Relaxed structures from a DFT study of Ni on Si's site at the 90° Shockley partial in Si (Fd-3m)

They can include metastable forms and reference structures, such as a clean host or a free molecule. Learned potentials proposed many of the starting structures, and made any amorphous part.

The defect in the dipole's cell (NiSi575, charge -1, net moment 1 μB), relaxed in r2SCAN:
576
Lattice="18.8602 -18.9094 0.0129 21.0645 18.9094 -0.0214 0 0 15.3992" pbc="T T T"
Si 19.639 -16.151 0.016
Si 21.828 -15.351 0.018
Si 15.077 -12.99 0.008
Si 21.738 -12.993 0.013
Si 17.296 -12.199 0.013
Si 23.923 -12.164 0.012
Si 10.552 -9.865 0.009
Si 17.266 -9.834 0.01
Si 23.898 -9.822 0.009
Si 19.49 -9.05 0.011
Si 19.523 -6.689 0.013
Si 26.123 -6.701 0.003
Si 8.257 -5.888 0.007
Si 15.071 -5.894 0.004
Si 21.751 -5.9 0.012
Si 28.334 -5.938 0.024
Si 28.371 -3.597 0.039
Si 34.77 -3.602 0
Si 15.169 -3.528 0.004
Si 21.861 -3.54 0.014
Si 3.673 -2.761 0.019
Si 17.444 -2.753 0.006
Si 24.099 -2.752 0.012
Si 17.745 -0.404 0.015
Si 1.075 0.394 0.031
Si 19.987 0.397 -0.001
Si 20.27 2.747 0.008
Si 34.025 2.728 0.001
Si 7.341 2.789 0.001
Si 13.747 2.896 0.018
Si 29.386 3.403 0.047
Si 22.525 3.536 0.01
Si 15.956 3.609 0.009
Si 36.233 3.554 -0.009
Si 29.38 5.805 0.012
Si 16.016 5.946 0.011
Si 22.625 5.896 0.005
Si 31.617 6.645 -0.009
Si 18.227 6.715 0.005
Si 24.873 6.663 0.009
Si 24.896 9.033 0.003
Si 11.641 9.066 -0.006
Si 18.244 9.062 0.007
Si 13.842 9.843 0.028
Si 20.454 9.85 -0.001
Si 27.132 9.816 0.012
Si 20.415 12.206 -0.002
Si 27.102 12.194 -0.001
Si 16.001 12.966 -0.003
Si 22.626 12.992 -0.005
Si 22.528 15.351 -0.007
Si 18.078 16.14 -0.005
Si 3.342 -0.401 0.081
Si 7.628 0.426 0.071
Si 13.809 12.18 0.065
Si 30.54 -2.747 0.156
Si 13.351 0.613 0.264
Si 30.92 -0.412 0.627
Si 11.136 0.616 1.254
Si 33.185 -0.546 1.693
Si 11.718 -3.426 1.805
Si 10.581 2.868 1.76
Si 16.32 -16.143 1.937
Si 18.522 -15.346 1.941
Si 18.423 -12.989 1.936
Si 25.025 -12.961 1.923
Si 13.909 -12.242 1.932
Si 20.63 -12.199 1.936
Si 13.901 -9.854 1.925
Si 20.598 -9.843 1.933
Si 27.186 -9.818 1.909
Si 16.138 -9.056 1.937
Si 29.403 -9.09 1.93
Si 9.432 -9.049 1.938
Si 22.806 -9.044 1.936
Si 29.393 -6.77 1.938
Si 16.17 -6.681 1.94
Si 22.837 -6.694 1.936
Si 9.434 -6.643 1.927
Si 18.416 -5.904 1.938
Si 25.051 -5.911 1.932
Si 11.686 -5.826 1.867
Si 25.146 -3.561 1.938
Si 4.829 -3.54 1.947
Si 18.522 -3.54 1.942
Si 20.773 -2.751 1.933
Si 33.682 -2.835 1.928
Si 14.057 -2.7 1.908
Si 21.059 -0.4 1.915
Si 23.336 0.379 1.867
Si 37.692 0.404 1.916
Si 30.506 2.478 1.939
Si 23.643 2.729 1.919
Si 4.075 2.759 1.933
Si 16.972 2.759 1.938
Si 32.753 3.416 1.905
Si 19.2 3.547 1.934
Si 25.946 3.459 1.917
Si 6.227 3.606 1.905
Si 12.714 3.731 1.922
Si 26.004 5.841 1.919
Si 32.741 5.818 1.909
Si 19.3 5.903 1.93
Si 12.736 6.039 1.932
Si 14.949 6.747 1.935
Si 21.527 6.694 1.927
Si 8.343 6.768 1.863
Si 28.273 9.008 1.932
Si 14.948 9.077 1.946
Si 21.555 9.054 1.926
Si 23.782 9.838 1.924
Si 17.147 9.858 1.93
Si 17.104 12.203 1.928
Si 23.752 12.205 1.922
Si 19.299 12.993 1.922
Si 25.977 13.001 1.924
Si 19.195 15.344 1.915
Si 21.384 16.142 1.915
Si 21.066 18.502 1.925
Si 31.568 -5.958 2.014
Si 27.361 -2.791 1.972
Si 7.053 -2.71 1.955
Si 27.895 -0.481 1.953
Si 14.533 -0.372 2.01
Si 4.475 0.411 2
Si 16.751 0.403 1.962
Si 28.267 6.602 1.95
Si 31.508 -3.62 2.086
Si 6.789 -0.342 2.106
Ni 29.961 0.314 2.449
Si 11.235 -0.342 3.463
Si 34.218 0.347 3.679
Si 9.47 3.683 3.695
Si 26.09 -9.069 3.843
Si 12.775 -9.036 3.843
Si 12.791 -6.635 3.823
Si 10.657 -2.65 3.753
Si 24.337 -0.413 3.81
Si 36.538 -0.41 3.782
Si 26.585 0.308 3.753
Si 1.093 0.402 3.844
Si 33.983 2.715 3.814
Si 13.688 2.784 3.828
Si 22.537 3.532 3.841
Si 36.207 3.533 3.833
Si 22.636 5.897 3.845
Si 9.451 6.008 3.765
Si 31.609 6.619 3.841
Si 24.887 6.668 3.837
Si 18.233 9.044 3.849
Si 24.914 9.046 3.841
Si 27.154 9.845 3.847
Si 20.406 12.195 3.846
Si 27.145 12.241 3.842
Si 22.615 12.982 3.844
Si 22.51 15.339 3.839
Si 18.083 16.153 3.833
Si 19.645 -16.148 3.866
Si 21.831 -15.345 3.869
Si 15.066 -13.01 3.854
Si 21.735 -12.994 3.861
Si 17.289 -12.213 3.859
Si 23.927 -12.196 3.858
Si 10.547 -9.884 3.857
Si 23.891 -9.853 3.857
Si 17.264 -9.848 3.857
Si 19.488 -9.061 3.858
Si 19.521 -6.701 3.857
Si 26.094 -6.741 3.857
Si 28.309 -6.036 3.866
Si 15.053 -5.87 3.863
Si 21.745 -5.906 3.858
Si 8.32 -5.809 3.86
Si 28.327 -3.73 3.881
Si 21.851 -3.551 3.855
Si 34.78 -3.583 3.864
Si 15.128 -3.492 3.87
Si 8.307 -3.393 3.852
Si 3.648 -2.771 3.862
Si 24.076 -2.762 3.853
Si 17.422 -2.741 3.867
Si 3.327 -0.409 3.869
Si 17.729 -0.391 3.922
Si 13.433 0.426 3.901
Si 20.003 0.395 3.872
Si 27.028 2.64 3.864
Si 20.282 2.747 3.854
Si 7.296 2.891 3.856
Si 29.387 3.282 3.894
Si 15.905 3.558 3.857
Si 29.38 5.735 3.876
Si 15.993 5.911 3.859
Si 18.209 6.692 3.852
Si 11.644 6.776 3.853
Si 11.636 9.096 3.86
Si 13.848 9.839 3.873
Si 20.443 9.838 3.85
Si 13.821 12.167 3.898
Si 16.001 12.98 3.856
Si 30.435 -2.802 4.046
Si 7.703 0.6 4.122
Si 29.794 -0.554 4.558
Si 9.907 0.606 5.124
Si 27.65 -0.638 5.591
Si 10.448 2.851 5.628
Si 11.708 -3.436 5.738
Si 33.38 -0.425 5.716
Si 37.681 0.394 5.701
Si 8.357 6.747 5.716
Si 21.089 18.508 5.74
Si 16.298 -16.155 5.781
Si 18.506 -15.36 5.79
Si 18.413 -13 5.787
Si 25.024 -12.947 5.796
Si 13.938 -12.209 5.778
Si 20.621 -12.212 5.788
Si 20.585 -9.857 5.786
Si 13.915 -9.833 5.767
Si 27.194 -9.83 5.762
Si 9.429 -9.057 5.781
Si 22.792 -9.066 5.781
Si 29.4 -9.066 5.799
Si 16.15 -9.048 5.779
Si 9.431 -6.653 5.781
Si 16.18 -6.681 5.777
Si 22.81 -6.722 5.785
Si 29.397 -6.745 5.809
Si 25.017 -5.954 5.781
Si 31.595 -5.985 5.844
Si 18.425 -5.905 5.781
Si 11.678 -5.835 5.761
Si 4.813 -3.557 5.777
Si 25.073 -3.624 5.787
Si 18.533 -3.545 5.78
Si 27.275 -2.917 5.786
Si 20.784 -2.751 5.78
Si 33.69 -2.784 5.787
Si 7.022 -2.713 5.768
Si 14.017 -2.695 5.818
Si 21.08 -0.401 5.786
Si 4.314 0.404 5.82
Si 16.594 0.41 5.846
Si 23.325 0.394 5.758
Si 23.62 2.743 5.773
Si 4.079 2.769 5.781
Si 16.959 2.753 5.785
Si 19.196 3.54 5.775
Si 25.902 3.499 5.757
Si 32.852 3.501 5.776
Si 6.236 3.627 5.8
Si 12.661 3.585 5.755
Si 12.705 5.931 5.763
Si 19.298 5.9 5.776
Si 25.986 5.868 5.768
Si 32.783 5.874 5.765
Si 28.249 6.62 5.773
Si 14.915 6.706 5.782
Si 21.528 6.684 5.77
Si 14.93 9.048 5.794
Si 21.554 9.046 5.771
Si 28.265 9.018 5.769
Si 17.139 9.827 5.773
Si 23.782 9.826 5.767
Si 17.106 12.172 5.766
Si 23.747 12.192 5.765
Si 19.296 12.991 5.769
Si 25.969 12.986 5.765
Si 19.198 15.348 5.76
Si 21.39 16.144 5.763
Si 31.562 -3.661 5.889
Si 6.524 -0.377 5.881
Si 14.27 -0.333 5.947
Si 30.638 2.652 5.871
Si 31.19 0.347 6.19
Si 9.813 -0.374 7.31
Si 10.405 -2.683 7.595
Si 26.741 0.322 7.57
Si 34.497 0.367 7.601
Si 9.466 3.674 7.588
Si 9.443 5.997 7.642
Si 19.641 -16.152 7.715
Si 21.829 -15.351 7.717
Si 15.071 -12.998 7.709
Si 21.739 -12.993 7.712
Si 17.292 -12.204 7.713
Si 23.923 -12.164 7.712
Si 10.548 -9.871 7.71
Si 17.262 -9.838 7.71
Si 23.898 -9.823 7.709
Si 12.783 -9.054 7.693
Si 19.486 -9.053 7.711
Si 26.106 -9.041 7.688
Si 12.813 -6.668 7.672
Si 19.517 -6.692 7.712
Si 26.125 -6.702 7.704
Si 8.256 -5.888 7.705
Si 15.069 -5.896 7.704
Si 21.744 -5.903 7.71
Si 28.338 -5.936 7.729
Si 28.379 -3.593 7.738
Si 34.797 -3.627 7.684
Si 8.181 -3.514 7.696
Si 15.168 -3.529 7.704
Si 21.847 -3.544 7.713
Si 3.671 -2.763 7.716
Si 17.443 -2.754 7.705
Si 24.08 -2.757 7.707
Si 17.747 -0.404 7.712
Si 24.434 -0.412 7.654
Si 36.71 -0.409 7.662
Si 1.076 0.393 7.726
Si 19.99 0.397 7.693
Si 20.27 2.748 7.704
Si 27.025 2.682 7.666
Si 34.013 2.705 7.702
Si 7.341 2.788 7.7
Si 13.749 2.896 7.716
Si 29.337 3.421 7.722
Si 22.524 3.536 7.699
Si 36.222 3.547 7.699
Si 15.958 3.611 7.707
Si 29.362 5.816 7.707
Si 16.016 5.949 7.709
Si 22.625 5.896 7.699
Si 31.608 6.637 7.689
Si 11.648 6.739 7.684
Si 18.228 6.715 7.702
Si 24.873 6.663 7.696
Si 24.895 9.033 7.697
Si 11.644 9.061 7.693
Si 18.244 9.063 7.702
Si 13.847 9.832 7.725
Si 20.454 9.848 7.697
Si 27.133 9.811 7.698
Si 20.414 12.205 7.694
Si 27.102 12.191 7.692
Si 16.014 12.947 7.69
Si 22.625 12.99 7.692
Si 22.526 15.35 7.689
Si 18.095 16.136 7.689
Si 3.342 -0.402 7.777
Si 7.627 0.425 7.771
Si 13.82 12.165 7.756
Si 30.591 -2.848 7.857
Si 13.354 0.613 7.963
Si 31.137 -0.608 8.375
Si 11.138 0.615 8.953
Si 33.335 -0.602 9.377
Si 11.719 -3.424 9.504
Si 10.582 2.867 9.46
Si 16.325 -16.146 9.635
Si 18.526 -15.347 9.64
Si 18.424 -12.989 9.635
Si 25.025 -12.963 9.623
Si 13.897 -12.256 9.632
Si 20.631 -12.199 9.635
Si 13.892 -9.863 9.625
Si 20.598 -9.843 9.632
Si 27.187 -9.822 9.609
Si 16.132 -9.063 9.637
Si 29.404 -9.098 9.629
Si 9.43 -9.043 9.635
Si 22.805 -9.044 9.635
Si 29.398 -6.779 9.638
Si 16.166 -6.686 9.64
Si 22.833 -6.693 9.634
Si 9.433 -6.639 9.625
Si 18.412 -5.907 9.638
Si 25.048 -5.912 9.629
Si 11.686 -5.824 9.566
Si 25.136 -3.56 9.632
Si 4.826 -3.542 9.645
Si 18.516 -3.542 9.642
Si 33.741 -2.894 9.631
Si 20.766 -2.751 9.635
Si 14.058 -2.699 9.608
Si 21.044 -0.399 9.621
Si 27.6 -0.434 9.598
Si 23.312 0.388 9.577
Si 37.705 0.402 9.611
Si 23.625 2.737 9.62
Si 4.076 2.757 9.632
Si 16.974 2.76 9.637
Si 32.732 3.382 9.619
Si 19.204 3.547 9.634
Si 25.92 3.484 9.614
Si 6.227 3.604 9.604
Si 12.716 3.73 9.622
Si 32.721 5.798 9.611
Si 19.301 5.904 9.629
Si 25.991 5.861 9.619
Si 12.738 6.037 9.632
Si 28.252 6.628 9.644
Si 14.95 6.747 9.637
Si 21.529 6.692 9.627
Si 8.343 6.765 9.563
Si 28.266 9.025 9.628
Si 14.95 9.076 9.649
Si 21.555 9.054 9.625
Si 23.783 9.836 9.622
Si 17.151 9.852 9.63
Si 17.11 12.195 9.629
Si 23.751 12.203 9.621
Si 19.303 12.989 9.623
Si 25.976 12.998 9.62
Si 19.201 15.34 9.615
Si 21.388 16.14 9.615
Si 21.075 18.5 9.623
Si 31.589 -6.008 9.722
Si 27.353 -2.792 9.663
Si 7.051 -2.71 9.654
Si 14.537 -0.371 9.71
Si 4.47 0.409 9.701
Si 16.758 0.404 9.663
Si 30.381 2.644 9.709
Si 31.567 -3.685 9.787
Si 6.785 -0.343 9.806
Si 29.795 0.34 10.013
Si 11.236 -0.342 11.162
Si 34.261 0.342 11.382
Si 9.47 3.682 11.395
Si 26.089 -9.071 11.541
Si 12.776 -9.03 11.542
Si 12.792 -6.63 11.522
Si 10.657 -2.649 11.452
Si 24.302 -0.405 11.534
Si 36.564 -0.413 11.485
Si 26.522 0.363 11.499
Si 33.991 2.708 11.517
Si 13.69 2.784 11.528
Si 36.213 3.534 11.528
Si 22.635 5.899 11.55
Si 9.452 6.006 11.465
Si 31.61 6.635 11.544
Si 24.884 6.671 11.548
Si 24.912 9.049 11.545
Si 27.151 9.852 11.55
Si 20.406 12.195 11.55
Si 27.143 12.245 11.543
Si 22.615 12.98 11.546
Si 22.509 15.338 11.542
Si 18.097 16.148 11.54
Si 19.648 -16.149 11.565
Si 21.833 -15.345 11.568
Si 15.067 -13.009 11.552
Si 21.735 -12.994 11.561
Si 17.29 -12.213 11.557
Si 23.927 -12.196 11.557
Si 10.548 -9.871 11.556
Si 23.89 -9.853 11.556
Si 17.264 -9.848 11.556
Si 19.488 -9.06 11.557
Si 19.521 -6.7 11.557
Si 26.091 -6.744 11.553
Si 28.305 -6.041 11.557
Si 15.054 -5.868 11.563
Si 21.745 -5.904 11.558
Si 8.319 -5.807 11.56
Si 28.325 -3.734 11.569
Si 34.803 -3.606 11.584
Si 15.128 -3.49 11.57
Si 21.848 -3.548 11.555
Si 8.306 -3.391 11.551
Si 3.647 -2.773 11.563
Si 24.074 -2.759 11.553
Si 17.423 -2.74 11.57
Si 3.324 -0.411 11.572
Si 17.732 -0.39 11.628
Si 1.088 0.399 11.551
Si 13.434 0.426 11.601
Si 20.008 0.397 11.586
Si 20.282 2.749 11.559
Si 26.992 2.693 11.575
Si 7.296 2.89 11.556
Si 22.537 3.534 11.552
Si 15.907 3.558 11.558
Si 29.356 5.825 11.598
Si 15.994 5.912 11.561
Si 18.211 6.693 11.554
Si 11.644 6.772 11.553
Si 18.234 9.045 11.554
Si 11.638 9.092 11.561
Si 13.852 9.83 11.583
Si 20.445 9.838 11.552
Si 13.83 12.155 11.62
Si 16.012 12.962 11.565
Si 30.458 -2.867 11.719
Si 29.326 3.432 11.65
Si 7.702 0.599 11.822
Si 29.895 -0.617 12.207
Si 9.907 0.606 12.823
Si 27.706 -0.618 13.25
Si 10.447 2.85 13.328
Si 11.708 -3.434 13.437
Si 33.408 -0.418 13.411
Si 37.668 0.392 13.422
Si 8.358 6.748 13.415
Si 16.303 -16.153 13.479
Si 18.51 -15.358 13.487
Si 18.414 -12.998 13.486
Si 25.024 -12.946 13.495
Si 13.945 -12.202 13.476
Si 20.623 -12.209 13.486
Si 20.588 -9.853 13.485
Si 13.918 -9.827 13.465
Si 27.194 -9.828 13.461
Si 22.795 -9.061 13.48
Si 29.4 -9.064 13.495
Si 9.43 -9.049 13.483
Si 16.153 -9.045 13.479
Si 16.183 -6.678 13.477
Si 22.816 -6.714 13.483
Si 29.395 -6.742 13.505
Si 9.432 -6.648 13.481
Si 18.428 -5.902 13.482
Si 25.025 -5.944 13.478
Si 11.679 -5.832 13.46
Si 4.813 -3.557 13.479
Si 25.087 -3.608 13.482
Si 18.537 -3.543 13.482
Si 27.295 -2.901 13.475
Si 33.682 -2.781 13.483
Si 7.022 -2.712 13.469
Si 14.017 -2.694 13.518
Si 20.788 -2.749 13.485
Si 21.091 -0.401 13.503
Si 4.314 0.404 13.521
Si 16.592 0.41 13.548
Si 23.344 0.393 13.501
Si 23.622 2.744 13.488
Si 30.638 2.698 13.543
Si 4.079 2.769 13.481
Si 16.959 2.753 13.486
Si 19.196 3.54 13.479
Si 25.903 3.503 13.499
Si 32.864 3.516 13.469
Si 6.236 3.627 13.499
Si 12.661 3.585 13.455
Si 12.705 5.93 13.464
Si 19.298 5.9 13.478
Si 25.985 5.874 13.483
Si 32.789 5.887 13.464
Si 14.916 6.703 13.486
Si 21.528 6.685 13.475
Si 28.239 6.652 13.506
Si 14.932 9.045 13.504
Si 21.555 9.046 13.474
Si 28.26 9.039 13.482
Si 17.139 9.827 13.481
Si 23.782 9.827 13.472
Si 17.107 12.172 13.482
Si 23.747 12.193 13.468
Si 19.296 12.991 13.474
Si 25.969 12.987 13.468
Si 19.198 15.349 13.472
Si 21.39 16.145 13.469
Si 21.081 18.507 13.452
Si 31.588 -5.969 13.553
Si 31.546 -3.638 13.619
Si 6.523 -0.377 13.582
Si 14.269 -0.332 13.647
Si 31.228 0.394 13.812
Si 9.813 -0.374 15.01
Si 10.405 -2.683 15.295
Si 26.891 0.282 15.333
Si 34.445 0.377 15.339
Si 9.466 3.675 15.287
Si 9.443 5.999 15.342
Si 12.787 -9.05 15.393
Si 26.104 -9.04 15.386
Si 12.815 -6.665 15.371
Si 8.181 -3.514 15.396
Si 24.519 -0.417 15.372
Si 36.671 -0.408 15.382
Si 27.075 2.657 15.378
Si 11.647 6.743 15.384
